Relaxed structures from a DFT study of InMe3 adsorbed on β-Si3N4(0001) with 6.0 OH and 6.0 NH per nm²

They can include metastable forms and reference structures, such as a clean host or a free molecule. Learned potentials proposed many of the starting structures, and made any amorphous part.

A slab (C3H45InN60O9Si45), relaxed in r2SCAN+rVV10 with the first 60 atoms held:
163
Lattice="13.1581 0 0 -6.5791 11.3953 0 0 0 29" pbc="T T F"
H 10.907 0.976 5
H 6.859 1.361 5
H 1.971 1.461 5
H 4.328 4.775 5
H 0.28 5.159 5
H 8.55 5.26 5
H -2.251 8.573 5
H 6.859 8.957 5
H 1.971 9.058 5
H 4.546 1.866 5.36
H -0.657 2.727 5.36
H 9.268 3.005 5.359
H -2.033 5.664 5.36
H 5.922 6.525 5.36
H 2.689 6.803 5.359
H 4.546 9.463 5.36
H -0.657 10.323 5.36
H -3.89 10.602 5.359
N 8.772 0 6.197
Si 10.487 0.212 6.197
Si 7.731 1.379 6.197
Si 1.52 2.207 6.197
N -0.203 2.392 6.197
N 4.609 2.426 6.197
N 8.752 2.779 6.197
N 2.193 3.798 6.197
Si 3.908 4.011 6.197
Si 1.152 5.177 6.197
Si 8.099 6.006 6.197
N -1.97 6.225 6.197
N 6.376 6.191 6.197
N 2.173 6.577 6.197
N -4.386 7.597 6.197
Si -2.672 7.809 6.197
Si 7.731 8.975 6.197
Si 1.52 9.804 6.197
N -0.203 9.989 6.197
N 4.609 10.023 6.197
N -4.406 10.375 6.197
N 4.386 0 7.649
N 10.985 1.02 7.649
N 1.97 1.372 7.649
N 6.782 1.406 7.649
Si 5.059 1.591 7.649
Si -1.152 2.42 7.649
Si 9.251 3.586 7.649
N -2.193 3.799 7.649
N 4.406 4.818 7.649
N 0.203 5.205 7.649
N 8.549 5.171 7.649
Si -1.52 5.389 7.649
Si 5.427 6.218 7.649
Si 2.672 7.384 7.649
N 4.386 7.597 7.649
N -2.173 8.617 7.649
N 1.97 8.969 7.649
N 6.782 9.003 7.649
Si 5.059 9.188 7.649
Si -1.152 10.017 7.649
Si -3.908 11.183 7.649
N 8.772 0.001 9.116
Si 10.492 0.199 9.097
Si 7.741 1.391 9.097
Si 1.508 2.211 9.101
N -0.218 2.397 9.101
N 4.613 2.411 9.096
N 8.767 2.791 9.099
N 2.194 3.802 9.124
Si 3.914 3.997 9.094
Si 1.159 5.192 9.099
Si 8.085 6.007 9.098
N -1.964 6.206 9.1
N 6.357 6.194 9.1
N 2.183 6.593 9.102
N -4.384 7.594 9.114
Si -2.664 7.796 9.101
Si 7.738 8.981 9.097
Si 1.502 9.808 9.099
N -0.223 9.993 9.103
N 4.613 10.006 9.099
N -4.401 10.389 9.1
N 10.997 0.997 10.546
N 6.797 1.432 10.545
N 4.419 4.795 10.546
N 8.514 5.169 10.549
N 6.79 8.979 10.537
N 1.961 1.39 10.556
Si 5.077 1.58 10.553
Si -1.163 2.406 10.564
Si 9.244 3.603 10.564
N 0.219 5.22 10.551
Si -1.504 5.389 10.566
Si 5.412 6.214 10.559
Si 2.656 7.41 10.568
N -2.167 8.59 10.553
N 1.943 8.981 10.553
Si 5.078 9.183 10.562
Si -1.172 9.999 10.569
Si -3.922 11.195 10.568
N 4.382 0 10.656
N -2.192 3.798 10.665
N 4.378 7.598 10.666
N -4.452 10.324 11.925
Si 10.468 0.224 12.011
Si 7.728 1.363 12.012
Si 1.539 2.211 12.016
N -0.162 2.421 11.973
N 4.561 2.439 11.958
N 8.753 2.736 11.969
Si 3.884 4.012 11.992
Si 1.146 5.167 12.018
Si 8.114 6.007 12.019
N -2.019 6.247 11.966
N 6.396 6.206 11.987
N 2.159 6.54 11.963
Si -2.701 7.83 12.027
Si 7.725 8.951 12.009
Si 1.533 9.822 12.018
N -0.17 10.01 11.974
N 4.57 10.047 11.962
N 8.77 0.009 12.127
N 8.76 7.586 12.135
N 2.193 3.806 12.169
H 4.092 1.803 12.602
H 9.517 2.651 12.639
H -0.472 3.139 12.628
H -2.479 5.626 12.632
H 6.129 6.971 12.611
H 4.13 9.428 12.641
H -0.488 10.705 12.649
H 2.859 6.561 12.699
H -4.044 10.636 12.799
H 5.335 5.254 13.057
H 6.02 1.968 13.233
O 10.924 1.092 13.317
O 2.079 1.322 13.282
O 6.745 1.328 13.315
H 11.847 1.383 13.251
H 8.424 4.244 13.294
O 4.448 4.87 13.283
O 0.166 5.114 13.324
O 8.641 5.188 13.325
H -0.566 5.749 13.253
O 6.749 8.89 13.319
H -1.318 8.965 13.284
H 6.061 9.571 13.294
O -2.231 8.65 13.35
O 2.086 9.069 13.354
H 1.8 8.167 13.529
H 2.168 1.785 14.13
H 1.926 6.47 15.008
H 3.374 7.529 15.019
H 3.56 2.247 15.339
H 2.027 3.215 15.261
H 6.72 5.789 15.518
C 2.853 6.718 15.533
H 6.685 4.028 15.714
In 4.099 4.94 15.66
C 2.979 3.063 15.779
C 6.231 4.966 16.042
H 2.578 7.09 16.522
H 2.754 2.781 16.809
H 6.436 5.08 17.107

A slab (C3H45InN60O9Si45), relaxed in r2SCAN+rVV10 with the first 60 atoms held:
163
Lattice="13.1581 0 0 -6.5791 11.3953 0 0 0 29" pbc="T T F"
H 10.907 0.976 5
H 6.859 1.361 5
H 1.971 1.461 5
H 4.328 4.775 5
H 0.28 5.159 5
H 8.55 5.26 5
H -2.251 8.573 5
H 6.859 8.957 5
H 1.971 9.058 5
H 4.546 1.866 5.36
H -0.657 2.727 5.36
H 9.268 3.005 5.359
H -2.033 5.664 5.36
H 5.922 6.525 5.36
H 2.689 6.803 5.359
H 4.546 9.463 5.36
H -0.657 10.323 5.36
H -3.89 10.602 5.359
N 8.772 0 6.197
Si 10.487 0.212 6.197
Si 7.731 1.379 6.197
Si 1.52 2.207 6.197
N -0.203 2.392 6.197
N 4.609 2.426 6.197
N 8.752 2.779 6.197
N 2.193 3.798 6.197
Si 3.908 4.011 6.197
Si 1.152 5.177 6.197
Si 8.099 6.006 6.197
N -1.97 6.225 6.197
N 6.376 6.191 6.197
N 2.173 6.577 6.197
N -4.386 7.597 6.197
Si -2.672 7.809 6.197
Si 7.731 8.975 6.197
Si 1.52 9.804 6.197
N -0.203 9.989 6.197
N 4.609 10.023 6.197
N -4.406 10.375 6.197
N 4.386 0 7.649
N 10.985 1.02 7.649
N 1.97 1.372 7.649
N 6.782 1.406 7.649
Si 5.059 1.591 7.649
Si -1.152 2.42 7.649
Si 9.251 3.586 7.649
N -2.193 3.799 7.649
N 4.406 4.818 7.649
N 0.203 5.205 7.649
N 8.549 5.171 7.649
Si -1.52 5.389 7.649
Si 5.427 6.218 7.649
Si 2.672 7.384 7.649
N 4.386 7.597 7.649
N -2.173 8.617 7.649
N 1.97 8.969 7.649
N 6.782 9.003 7.649
Si 5.059 9.188 7.649
Si -1.152 10.017 7.649
Si -3.908 11.183 7.649
N 8.77 -0.001 9.113
Si 10.488 0.203 9.097
Si 7.739 1.389 9.099
Si 1.501 2.21 9.094
N -0.222 2.399 9.1
N 4.612 2.408 9.101
N 8.76 2.794 9.1
N 2.192 3.797 9.125
Si 3.914 3.997 9.1
Si 1.163 5.192 9.099
Si 8.084 6.007 9.097
N -1.961 6.209 9.101
N 6.359 6.192 9.099
N 2.19 6.59 9.101
N -4.382 7.595 9.116
Si -2.663 7.796 9.097
Si 7.739 8.98 9.1
Si 1.507 9.805 9.1
N -0.219 9.996 9.098
N 4.619 10.012 9.1
N -4.395 10.384 9.101
N 10.965 1.022 10.538
N 1.938 1.37 10.546
N 8.524 5.178 10.548
N -2.159 8.596 10.546
N 1.946 8.973 10.55
N 6.798 1.428 10.55
Si 5.081 1.589 10.565
Si -1.177 2.41 10.558
Si 9.24 3.606 10.565
N 4.413 4.794 10.552
N 0.224 5.226 10.552
Si -1.496 5.387 10.565
Si 5.415 6.205 10.563
Si 2.673 7.408 10.566
N 6.803 9.004 10.556
Si 5.078 9.195 10.568
Si -1.154 10.005 10.564
Si -3.908 11.198 10.558
N 4.387 -0.001 10.666
N -2.198 3.807 10.662
N 4.393 7.599 10.658
N 4.587 10.088 11.925
Si 10.468 0.231 12.01
Si 7.728 1.363 12.019
Si 1.521 2.228 11.993
N -0.174 2.431 11.958
N 4.567 2.451 11.961
N 8.744 2.748 11.978
Si 3.891 4.021 12.019
Si 1.154 5.164 12.021
Si 8.123 6.021 12.011
N -1.997 6.246 11.974
N 6.418 6.217 11.967
N 2.186 6.528 11.965
Si -2.673 7.819 12.009
Si 7.73 8.951 12.011
Si 1.558 9.815 12.025
N -0.155 10.017 11.965
N -4.396 10.336 11.988
N 8.771 0.01 12.129
N -4.369 7.601 12.128
N 2.191 3.793 12.169
H 9.516 2.648 12.638
H -0.492 3.118 12.64
H -2.465 5.628 12.637
H 2.94 6.468 12.647
H 6.1 6.915 12.637
H -3.589 10.187 12.598
H -0.461 10.724 12.633
H 4.199 1.831 12.678
H 4.63 9.568 12.794
H 1.884 0.338 13.023
H -1.314 9.014 13.246
O 10.904 1.095 13.326
O 1.995 1.294 13.266
O 6.777 1.287 13.343
H 11.836 1.356 13.311
H 8.462 4.254 13.257
O 4.35 4.885 13.325
O 0.176 5.136 13.325
H 5.27 5.187 13.253
O 8.65 5.205 13.322
H -0.55 5.776 13.252
H 1.831 8.053 13.297
O -2.233 8.702 13.312
O 6.699 8.899 13.283
O 2.033 8.998 13.348
H 6.116 1.982 13.441
H 7.082 9.09 14.152
H -4.418 10.055 15.037
H 4.348 2.819 15.119
H 4.77 1.082 15.185
H 0.645 3.72 15.428
H 7.044 10.579 15.37
H -0.487 2.364 15.62
In 2.076 1.375 15.656
C 4.191 1.879 15.655
C -5.07 10.642 15.692
C 0.46 2.788 15.962
H 4.578 2.01 16.667
H -5.001 10.211 16.692
H 0.35 3.022 17.022

A slab (C3H45InN60O9Si45), relaxed in r2SCAN+rVV10 with the first 60 atoms held:
163
Lattice="13.1581 0 0 -6.5791 11.3953 0 0 0 29" pbc="T T F"
H 10.907 0.976 5
H 6.859 1.361 5
H 1.971 1.461 5
H 4.328 4.775 5
H 0.28 5.159 5
H 8.55 5.26 5
H -2.251 8.573 5
H 6.859 8.957 5
H 1.971 9.058 5
H 4.546 1.866 5.36
H -0.657 2.727 5.36
H 9.268 3.005 5.359
H -2.033 5.664 5.36
H 5.922 6.525 5.36
H 2.689 6.803 5.359
H 4.546 9.463 5.36
H -0.657 10.323 5.36
H -3.89 10.602 5.359
N 8.772 0 6.197
Si 10.487 0.212 6.197
Si 7.731 1.379 6.197
Si 1.52 2.207 6.197
N -0.203 2.392 6.197
N 4.609 2.426 6.197
N 8.752 2.779 6.197
N 2.193 3.798 6.197
Si 3.908 4.011 6.197
Si 1.152 5.177 6.197
Si 8.099 6.006 6.197
N -1.97 6.225 6.197
N 6.376 6.191 6.197
N 2.173 6.577 6.197
N -4.386 7.597 6.197
Si -2.672 7.809 6.197
Si 7.731 8.975 6.197
Si 1.52 9.804 6.197
N -0.203 9.989 6.197
N 4.609 10.023 6.197
N -4.406 10.375 6.197
N 4.386 0 7.649
N 10.985 1.02 7.649
N 1.97 1.372 7.649
N 6.782 1.406 7.649
Si 5.059 1.591 7.649
Si -1.152 2.42 7.649
Si 9.251 3.586 7.649
N -2.193 3.799 7.649
N 4.406 4.818 7.649
N 0.203 5.205 7.649
N 8.549 5.171 7.649
Si -1.52 5.389 7.649
Si 5.427 6.218 7.649
Si 2.672 7.384 7.649
N 4.386 7.597 7.649
N -2.173 8.617 7.649
N 1.97 8.969 7.649
N 6.782 9.003 7.649
Si 5.059 9.188 7.649
Si -1.152 10.017 7.649
Si -3.908 11.183 7.649
N 8.771 0.005 9.123
Si 10.493 0.201 9.098
Si 7.74 1.395 9.093
Si 1.505 2.208 9.098
N -0.222 2.391 9.1
N 4.61 2.407 9.098
N 8.763 2.795 9.101
N 2.196 3.796 9.115
Si 3.913 3.999 9.102
Si 1.16 5.184 9.097
Si 8.081 6.01 9.098
N -1.964 6.207 9.1
N 6.356 6.196 9.103
N 2.182 6.589 9.1
N -4.386 7.598 9.117
Si -2.665 7.794 9.098
Si 7.74 8.987 9.097
Si 1.51 9.808 9.1
N -0.217 9.993 9.102
N 4.613 10.009 9.098
N -4.391 10.386 9.099
N 1.944 1.371 10.548
N 6.792 1.433 10.543
N 0.216 5.184 10.539
N 8.523 5.18 10.549
N -2.161 8.591 10.548
N 6.798 9.028 10.547
N 10.99 0.999 10.55
Si 5.066 1.585 10.558
Si -1.165 2.408 10.564
Si 9.245 3.614 10.562
N 4.42 4.788 10.556
Si -1.495 5.383 10.562
Si 5.41 6.204 10.571
Si 2.66 7.396 10.569
N 1.964 8.987 10.555
Si 5.077 9.184 10.56
Si -1.161 9.996 10.565
Si -3.915 11.197 10.563
N 10.963 3.799 10.662
N 4.385 7.6 10.66
N -2.191 11.39 10.665
N 2.137 6.52 11.925
Si 10.468 0.23 12.016
Si 7.74 1.375 11.988
Si 1.531 2.208 12.017
N -0.173 2.407 11.974
N 4.565 2.434 11.979
N 8.754 2.743 11.962
Si 3.885 4.031 12.032
Si 1.152 5.147 12.01
Si 8.117 6.019 12.017
N -2.004 6.246 11.964
N 6.414 6.212 11.974
Si -2.687 7.816 12.014
Si 7.73 8.955 12.014
Si 1.545 9.811 12.013
N -0.16 10.014 11.976
N 4.565 10.049 11.964
N -4.4 10.329 11.969
N 2.191 3.783 12.138
N -4.385 7.601 12.134
N 8.762 0.014 12.158
H 4.046 1.82 12.611
H -0.472 3.124 12.636
H -2.441 5.625 12.644
H 6.098 6.908 12.649
H 4.111 9.418 12.623
H -3.632 10.237 12.633
H -0.481 10.725 12.631
H 9.501 2.689 12.652
H 2.546 6.832 12.797
H 5.914 1.966 13.042
H 6.029 9.564 13.247
H 1.866 0.429 13.255
O 10.914 1.084 13.334
O 2.059 1.378 13.318
O 6.697 1.397 13.269
H 11.832 1.395 13.275
O 0.183 5.095 13.324
H 5.279 5.162 13.282
O 8.665 5.235 13.338
H -0.507 5.774 13.3
O -2.231 8.687 13.319
O 2.111 8.93 13.275
O 6.75 8.919 13.318
H -1.307 8.973 13.251
H 8.411 4.307 13.413
O 4.368 4.842 13.354
H 1.992 9.341 14.147
H 9.17 2.837 15.152
H 0.573 10.046 15.23
H 2.207 10.831 15.245
H 4.263 0.712 15.343
H 4.408 2.48 15.354
H 7.887 3.976 15.637
In 6.91 1.367 15.673
C 1.229 10.762 15.732
C 4.756 1.559 15.825
C 8.332 3.001 15.835
H 8.751 3.031 16.843
H 1.384 10.406 16.751
H 4.431 1.578 16.867

A slab (C3H45InN60O9Si45), relaxed in r2SCAN+rVV10 with the first 60 atoms held:
163
Lattice="13.1581 0 0 -6.5791 11.3953 0 0 0 29" pbc="T T F"
H 10.907 0.976 5
H 6.859 1.361 5
H 1.971 1.461 5
H 4.328 4.775 5
H 0.28 5.159 5
H 8.55 5.26 5
H -2.251 8.573 5
H 6.859 8.957 5
H 1.971 9.058 5
H 4.546 1.866 5.36
H -0.657 2.727 5.36
H 9.268 3.005 5.359
H -2.033 5.664 5.36
H 5.922 6.525 5.36
H 2.689 6.803 5.359
H 4.546 9.463 5.36
H -0.657 10.323 5.36
H -3.89 10.602 5.359
N 8.772 0 6.197
Si 10.487 0.212 6.197
Si 7.731 1.379 6.197
Si 1.52 2.207 6.197
N -0.203 2.392 6.197
N 4.609 2.426 6.197
N 8.752 2.779 6.197
N 2.193 3.798 6.197
Si 3.908 4.011 6.197
Si 1.152 5.177 6.197
Si 8.099 6.006 6.197
N -1.97 6.225 6.197
N 6.376 6.191 6.197
N 2.173 6.577 6.197
N -4.386 7.597 6.197
Si -2.672 7.809 6.197
Si 7.731 8.975 6.197
Si 1.52 9.804 6.197
N -0.203 9.989 6.197
N 4.609 10.023 6.197
N -4.406 10.375 6.197
N 4.386 0 7.649
N 10.985 1.02 7.649
N 1.97 1.372 7.649
N 6.782 1.406 7.649
Si 5.059 1.591 7.649
Si -1.152 2.42 7.649
Si 9.251 3.586 7.649
N -2.193 3.799 7.649
N 4.406 4.818 7.649
N 0.203 5.205 7.649
N 8.549 5.171 7.649
Si -1.52 5.389 7.649
Si 5.427 6.218 7.649
Si 2.672 7.384 7.649
N 4.386 7.597 7.649
N -2.173 8.617 7.649
N 1.97 8.969 7.649
N 6.782 9.003 7.649
Si 5.059 9.188 7.649
Si -1.152 10.017 7.649
Si -3.908 11.183 7.649
N 8.772 0 9.117
Si 10.492 0.195 9.098
Si 7.741 1.392 9.098
Si 1.501 2.207 9.093
N -0.223 2.393 9.101
N 4.613 2.412 9.102
N 8.765 2.792 9.099
N 2.189 3.796 9.122
Si 3.909 4 9.1
Si 1.159 5.189 9.097
Si 8.089 6.01 9.097
N -1.961 6.209 9.1
N 6.36 6.192 9.101
N 2.184 6.588 9.098
N -4.385 7.601 9.115
Si -2.665 7.796 9.098
Si 7.737 8.986 9.102
Si 1.505 9.807 9.098
N -0.22 9.997 9.099
N 4.614 10.003 9.103
N -4.39 10.385 9.098
N 1.943 1.368 10.542
N 6.8 1.431 10.549
N 0.218 5.22 10.549
N 8.559 5.191 10.538
N -2.16 8.595 10.548
N 1.941 8.972 10.548
N 10.99 0.991 10.55
Si 5.083 1.593 10.565
Si -1.172 2.4 10.562
Si 9.244 3.61 10.562
N 4.393 4.804 10.555
Si -1.503 5.383 10.563
Si 5.421 6.203 10.569
Si 2.665 7.403 10.559
N 6.802 9.031 10.556
Si 5.08 9.18 10.571
Si -1.16 10.003 10.565
Si -3.905 11.193 10.557
N 4.39 0.005 10.665
N -2.192 3.795 10.661
N 4.383 7.594 10.66
N 6.441 6.183 11.927
Si 10.467 0.221 12.019
Si 7.733 1.362 12.015
Si 1.521 2.219 11.986
N -0.172 2.411 11.961
N 4.568 2.454 11.975
N 8.753 2.739 11.964
Si 3.889 4.029 12.013
Si 1.144 5.153 12.013
Si 8.123 6.02 12.01
N -1.998 6.241 11.973
N 2.169 6.528 11.963
Si -2.679 7.816 12.015
Si 7.725 8.946 12.031
Si 1.537 9.815 12.015
N -0.166 10.016 11.97
N 4.572 10.045 11.975
N -4.39 10.334 11.979
N 8.769 0 12.135
N -4.373 7.602 12.134
N 2.186 3.786 12.155
H 4.124 1.819 12.637
H 9.51 2.671 12.643
H -2.473 5.624 12.633
H 2.944 6.451 12.621
H 4.128 9.423 12.65
H -3.597 10.194 12.61
H -0.477 10.718 12.642
H -0.5 3.084 12.652
H 5.967 6.386 12.799
H 1.923 0.344 13.033
O 10.881 1.086 13.339
O 2.027 1.305 13.264
O 6.756 1.323 13.322
H 6.049 1.984 13.267
H 8.412 4.27 13.296
O 4.362 4.957 13.28
O 0.182 5.111 13.332
O 8.655 5.207 13.323
H -0.548 5.748 13.271
H 1.857 8.04 13.254
O -2.235 8.68 13.323
H -1.319 8.994 13.287
O 2.061 8.986 13.32
H 6.049 9.586 13.283
H 11.819 1.298 13.414
O 6.783 8.958 13.355
H 3.991 4.698 14.139
H 4.516 0.106 14.881
H 2.446 4.105 15.105
H -3.286 10.275 15.275
H 12.933 0.223 15.447
H 4.093 3.465 15.516
H -0.453 1.979 15.633
C -2.858 11.229 15.584
In 2.24 1.422 15.662
C 3.03 3.465 15.773
C 0.116 1.113 15.98
H -2.385 11.083 16.557
H 2.939 3.875 16.78
H -0.118 0.97 17.036

A slab (C3H45InN60O9Si45), relaxed in r2SCAN+rVV10 with the first 60 atoms held:
163
Lattice="13.1581 0 0 -6.5791 11.3953 0 0 0 29" pbc="T T F"
H 10.907 0.976 5
H 6.859 1.361 5
H 1.971 1.461 5
H 4.328 4.775 5
H 0.28 5.159 5
H 8.55 5.26 5
H -2.251 8.573 5
H 6.859 8.957 5
H 1.971 9.058 5
H 4.546 1.866 5.36
H -0.657 2.727 5.36
H 9.268 3.005 5.359
H -2.033 5.664 5.36
H 5.922 6.525 5.36
H 2.689 6.803 5.359
H 4.546 9.463 5.36
H -0.657 10.323 5.36
H -3.89 10.602 5.359
N 8.772 0 6.197
Si 10.487 0.212 6.197
Si 7.731 1.379 6.197
Si 1.52 2.207 6.197
N -0.203 2.392 6.197
N 4.609 2.426 6.197
N 8.752 2.779 6.197
N 2.193 3.798 6.197
Si 3.908 4.011 6.197
Si 1.152 5.177 6.197
Si 8.099 6.006 6.197
N -1.97 6.225 6.197
N 6.376 6.191 6.197
N 2.173 6.577 6.197
N -4.386 7.597 6.197
Si -2.672 7.809 6.197
Si 7.731 8.975 6.197
Si 1.52 9.804 6.197
N -0.203 9.989 6.197
N 4.609 10.023 6.197
N -4.406 10.375 6.197
N 4.386 0 7.649
N 10.985 1.02 7.649
N 1.97 1.372 7.649
N 6.782 1.406 7.649
Si 5.059 1.591 7.649
Si -1.152 2.42 7.649
Si 9.251 3.586 7.649
N -2.193 3.799 7.649
N 4.406 4.818 7.649
N 0.203 5.205 7.649
N 8.549 5.171 7.649
Si -1.52 5.389 7.649
Si 5.427 6.218 7.649
Si 2.672 7.384 7.649
N 4.386 7.597 7.649
N -2.173 8.617 7.649
N 1.97 8.969 7.649
N 6.782 9.003 7.649
Si 5.059 9.188 7.649
Si -1.152 10.017 7.649
Si -3.908 11.183 7.649
N 8.772 0 9.119
Si 10.492 0.198 9.098
Si 7.74 1.391 9.098
Si 1.505 2.21 9.098
N -0.221 2.396 9.101
N 4.614 2.409 9.101
N 8.766 2.791 9.1
N 2.193 3.798 9.115
Si 3.912 3.997 9.099
Si 1.161 5.188 9.098
Si 8.082 6.008 9.096
N -1.965 6.207 9.1
N 6.358 6.194 9.1
N 2.186 6.589 9.101
N -4.386 7.597 9.127
Si -2.665 7.795 9.097
Si 7.74 8.989 9.096
Si 1.504 9.806 9.098
N -0.222 9.994 9.101
N 4.613 10.005 9.1
N -4.394 10.389 9.1
N 10.995 0.995 10.549
N 1.945 1.377 10.549
N 6.799 1.428 10.549
N 4.413 4.795 10.55
N 0.22 5.224 10.549
N 8.529 5.177 10.544
N -2.169 8.595 10.545
N 1.943 8.972 10.549
N 6.798 9.018 10.544
Si 5.078 1.591 10.566
Si -1.162 2.404 10.566
Si 9.248 3.605 10.563
Si -1.499 5.387 10.566
Si 5.415 6.201 10.566
Si 2.662 7.401 10.566
Si 5.076 9.18 10.563
Si -1.167 10.005 10.563
Si -3.917 11.202 10.566
N 4.384 0.003 10.666
N -2.19 3.798 10.666
N 4.384 7.594 10.666
Si 10.469 0.222 12.015
Si 7.731 1.358 12.015
Si 1.54 2.216 12.018
N -0.165 2.409 11.974
N 4.575 2.452 11.974
N 8.759 2.732 11.968
Si 3.89 4.025 12.018
Si 1.148 5.155 12.017
Si 8.117 6.009 12.011
N 6.42 6.21 11.961
N -2.01 6.252 11.962
N 2.168 6.535 11.974
Si -2.684 7.824 12.013
Si 7.724 8.957 12.012
Si 1.537 9.815 12.015
N -0.167 10.018 11.968
N 4.565 10.04 11.967
N -4.411 10.327 11.961
N 8.772 0 12.139
N 2.193 3.798 12.124
N -4.386 7.596 12.194
H 4.114 1.833 12.642
H 9.529 2.638 12.63
H -0.471 3.117 12.642
H 2.934 6.446 12.642
H 4.1 9.42 12.631
H -0.471 10.73 12.632
H -2.429 5.635 12.656
H 6.094 6.879 12.656
H -3.667 10.274 12.656
H 8.451 4.217 13.226
H -1.299 9.006 13.231
H 6.006 9.566 13.227
O 10.92 1.089 13.322
O 6.754 1.315 13.321
O 2.083 1.423 13.336
H 11.839 1.394 13.26
H 6.029 1.957 13.259
O 4.301 4.892 13.337
O 0.189 5.081 13.335
O 8.65 5.165 13.3
H 1.865 8.042 13.262
O -2.22 8.704 13.304
O 6.727 8.919 13.3
O 2.062 8.99 13.321
H 1.841 0.489 13.387
H 5.231 5.149 13.394
H -0.501 5.756 13.381
H -2.609 5.574 15.098
H 6.092 7.042 15.074
H -3.582 10.149 15.07
H 6.929 5.502 15.423
H -1.707 7.07 15.471
H -5.32 10.198 15.483
In 8.739 7.585 15.601
C -2.563 6.453 15.742
C 6.826 6.548 15.713
C -4.355 9.758 15.735
H 6.441 6.583 16.735
H -2.42 6.099 16.766
H -4.091 10.062 16.75

The free adsorbate (C3H9In), relaxed in r2SCAN+rVV10:
13
C3H9In
In 0.006 -0.003 -0.032
C 2.16 0.064 0.208
H 2.401 0.173 1.268
H 2.59 0.916 -0.319
H 2.629 -0.853 -0.149
C -1.035 -1.906 0.003
H -1.327 -2.136 1.03
H -0.396 -2.714 -0.351
H -1.94 -1.873 -0.602
C -1.12 1.839 -0.247
H -1.469 2.164 0.735
H -0.504 2.636 -0.664
H -1.995 1.694 -0.88
